Computed properties of Sr2SI2 (R-3m)

This crystal was built from Sr2TeI2 (R-3m; itself a constructed crystal) by replacing Te by S.

VASP relaxed the cell in HSE06+D3, with PBE PAW potentials (S, Sr_sv, I_GW), a 450 eV cutoff, Gaussian smearing of 0.02 eV, 25% exact exchange screened at 0.2 1/Å, and energies, forces and stresses corrected to twice the k-points along each axis by r2SCAN's change. A copy was also relaxed with r2SCAN+D3(BJ) (our DFT code) and the machine-learned potential SevenNet-0+D3(BJ).

Computing times, on virtual CPUs of a shared AMD EPYC server
Method | k-points | One run
HSE06+D3 (VASP) | 3×3×3 | not given
r2SCAN+D3(BJ) (our DFT code) | 6×6×6 | 27 s on 1 CPU
mBJ (VASP) | 6×6×6 | not given
DD-RSH-CAM (our DFT code) | 4×4×4 | 60 s on 2 CPUs
SevenNet-0+D3(BJ) | n/a | under 1 s on 1 CPU
One run is the wall time to compute the 5-atom cell from scratch, at fixed geometry with those k-points, plus any analysis of its bands, orbitals and charges, which differs between methods. One run of DD-RSH-CAM (our DFT code) leaves out the run for its permittivity. Semilocal runs correct the energies, forces and stresses of HSE06+D3 (VASP) for a coarse k-mesh, and a single run's time leaves them out.

Spin-orbit coupling is left out of the properties listed below, though the crystal holds I. The formation energy's elemental references include the I2 molecule and the S8 molecule. HSE06+D3 (VASP): In tests on layered crystals, this functional mostly had a layer's own lattice within 1%, but put the layers 2 to 3% too far apart. The HSE06+D3 k-mesh is coarse, which can put its gap about 0.1 eV off.

Property | HSE06+D3 | r2SCAN+D3(BJ) | SevenNet-0+D3(BJ)
Band gap (eV) | 3.97 | 3.39 | n/a
Formation energy (eV/atom) | n/a | −2.315 | −2.122
Volume per atom (Å³) | 37.54 | 36.93 | 36.25
Bulk modulus (GPa) | 15 | 19 | 19
Harmonic-mean electron mass (m_e) | n/a | 0.796 | n/a

In HSE06+D3 the gap is indirect; the valence edge is mainly I p and S p. The hybrid DD-RSH-CAM in our DFT code disagrees on the band gap, giving 5.01 eV. The cohesive energies that follow leave out zero-point motion and spin-orbit coupling. Auxiliary-field quantum Monte Carlo (AFQMC, in our DFT code with VASP) gives a cohesive energy of 3.97 ± 0.09 eV/atom at the HSE06+D3 geometry, while PBEsol gives 3.89, r2SCAN gives 3.93, Hartree-Fock gives 2.90 and the RPA on Hartree-Fock's orbitals gives 3.77.

At 0 K, rVV10 in the program Quantum ESPRESSO finds no imaginary vibration at the zone centre.

The crystal is trigonal (R-3m). Its primitive cell in fractional coordinates:
a, b, c = 4.476, 4.476, 11.123 Å; α, β, γ = 101.61°, 101.61°, 60°
Sr 0.3849 0.3849 0.1547
Sr 0.6151 0.6151 0.8453
S 0 0 0
I 0.222 0.222 0.666
I 0.778 0.778 0.334